Relaxed surfaces of SiVCo2 (Fm-3m)

Miller indices refer to the conventional cell with roughly a = 5.6 Å. A slab's termination, or an adsorbate's site, needn't be the most stable one. Unless it was free, the lattice is the bulk crystal's, which may come from another functional.

A (110) slab (12 Co, 6 Si and 6 V atoms, net moment 14.5 μB), relaxed in r2SCAN:
24
Lattice="3.9812 0 0 0 5.6303 0 0 0 24.513" pbc="T T F"
V 0 2.815 7.209
Si 0 0 7.289
Co 1.991 1.337 7.427
Co 1.991 4.293 7.427
V 1.991 0 9.248
Si 1.991 2.815 9.219
Co 0 1.405 9.314
Co 0 4.226 9.314
Si 0 0 11.264
Co 1.991 1.413 11.265
V 0 2.815 11.258
Co 1.991 4.218 11.265
Co 0 1.403 13.248
Si 1.991 2.815 13.249
Co 0 4.228 13.248
V 1.991 0 13.255
Co 1.991 1.411 15.199
Co 1.991 4.22 15.199
Si 0 0 15.294
V 0 2.815 15.265
Co 0 1.478 17.086
Co 0 4.152 17.086
Si 1.991 2.815 17.224
V 1.991 0 17.304

A (111) slab (16 Co, 8 Si and 8 V atoms, net moment 14.1 μB), relaxed in r2SCAN:
32
Lattice="3.9812 0 0 0 6.8957 0 0 0 27.5626" pbc="T T F"
Si 0 6.864 7.536
Co 0 2.225 8.299
Co 1.991 5.848 8.324
V 1.991 1.172 8.767
V 0 4.585 8.785
Co 1.991 3.493 9.658
Co 0 6.868 9.87
Si 0 2.311 10.54
Si 1.991 5.731 10.564
Co 1.991 1.141 11.34
Co 0 4.603 11.329
V 1.991 3.439 12.11
V 0 0.008 12.183
Co 0 2.301 12.978
Co 1.991 5.744 12.97
Si 1.991 1.163 13.791
Si 0 4.584 13.771
Co 0 0.002 14.593
Co 1.991 3.446 14.585
V 1.991 5.738 15.38
V 0 2.308 15.452
Co 1.991 1.144 16.234
Co 0 4.606 16.223
Si 0 0.015 16.999
Si 1.991 3.435 17.023
Co 1.991 5.774 17.693
Co 0 2.253 17.905
V 1.991 1.161 18.778
V 0 4.574 18.796
Co 0 6.794 19.239
Co 1.991 3.522 19.263
Si 1.991 5.778 20.027

A (331) slab (32 Co, 16 Si and 16 V atoms, net moment 32.3 μB), relaxed in r2SCAN:
64
Lattice="7.9624 0 0 1.9906 8.6769 0 0 0 24.8934" pbc="T T F"
Si 1.995 8.569 7.47
Co 3.902 7.266 7.775
Co 8.038 7.275 7.767
V 1.977 5.874 7.922
V 5.973 5.841 7.957
Co 3.962 4.517 8.428
Co 7.968 4.527 8.437
Si 1.987 3.197 8.601
Si 5.971 3.203 8.57
V 1.996 0.527 9.04
V 5.965 0.53 9.032
Co 3.977 1.846 9.013
Co 7.962 1.8 8.962
Co 5.971 7.786 9.447
Co 1.992 7.701 9.653
Si 4.009 6.391 9.873
Si 7.934 6.391 9.872
Co 1.998 5.043 10.23
Co 5.968 5.003 10.249
V 3.976 3.634 10.508
V 7.969 3.638 10.501
Co 5.985 2.295 10.848
Co 1.98 2.285 10.883
Si 3.976 0.893 11.123
Si 7.969 0.91 11.152
Co 3.972 8.245 11.444
Co 7.972 8.243 11.427
V 1.992 6.86 11.838
V 5.971 6.886 11.759
Co 3.983 5.498 12.123
Co 7.961 5.49 12.112
Si 1.992 4.111 12.446
Si 5.971 4.109 12.447
Co 3.98 2.722 12.77
Co 7.964 2.731 12.781
V 1.992 1.334 13.134
V 5.97 1.36 13.055
Co 5.981 8.652 13.449
Co 9.944 8.654 13.467
Si 7.956 7.31 13.741
Si 3.987 7.327 13.77
Co 1.978 5.925 14.045
Co 5.983 5.935 14.01
V 3.986 4.586 14.386
V 7.956 4.582 14.392
Co 1.995 3.217 14.645
Co 5.965 3.177 14.664
Si 3.953 1.829 15.02
Si 7.99 1.829 15.021
Co 5.971 0.52 15.24
Co 1.991 0.434 15.446
Co 3.986 6.374 15.881
Co 7.963 6.42 15.932
V 1.997 7.69 15.861
V 5.966 7.693 15.853
Si 1.991 5.018 16.323
Si 5.976 5.023 16.292
Co 4 3.703 16.466
Co 7.957 3.693 16.457
V 1.989 2.38 16.937
V 5.986 2.346 16.972
Co 7.887 0.945 17.126
Co 4.06 0.954 17.118
Si 7.958 8.328 17.423

A (211) slab (18 Co, 9 Si and 9 V atoms, net moment 19 μB), relaxed in r2SCAN:
36
Lattice="3.9812 0 0 0 9.7519 0 0 0 23.7542" pbc="T T F"
V 0 4.986 7.305
Si 0 0.06 7.41
Co 0 2.415 7.445
Co 0 7.455 7.555
V 1.991 1.615 8.264
Co 1.991 4.116 8.429
Si 1.991 6.513 8.369
Co 1.991 9.016 8.479
Si 0 3.265 9.558
Co 0 5.693 9.636
V 0 8.128 9.557
Co 0 0.827 9.658
Co 1.991 2.409 10.698
V 1.991 4.859 10.694
Co 1.991 7.308 10.732
Si 1.991 9.749 10.731
V 0 1.625 11.877
Co 0 4.053 11.85
Si 0 6.501 11.877
Co 0 8.95 11.904
Si 1.991 3.253 13.023
Co 1.991 5.694 13.022
Co 1.991 0.841 13.056
V 1.991 8.144 13.06
Co 0 2.424 14.096
Co 0 7.31 14.118
V 0 4.875 14.198
Si 0 9.737 14.196
Co 1.991 3.987 15.276
Co 1.991 8.887 15.326
Si 1.991 6.49 15.385
V 1.991 1.635 15.49
Co 0 5.547 16.199
Co 0 0.836 16.309
Si 0 3.191 16.344
V 0 8.017 16.449
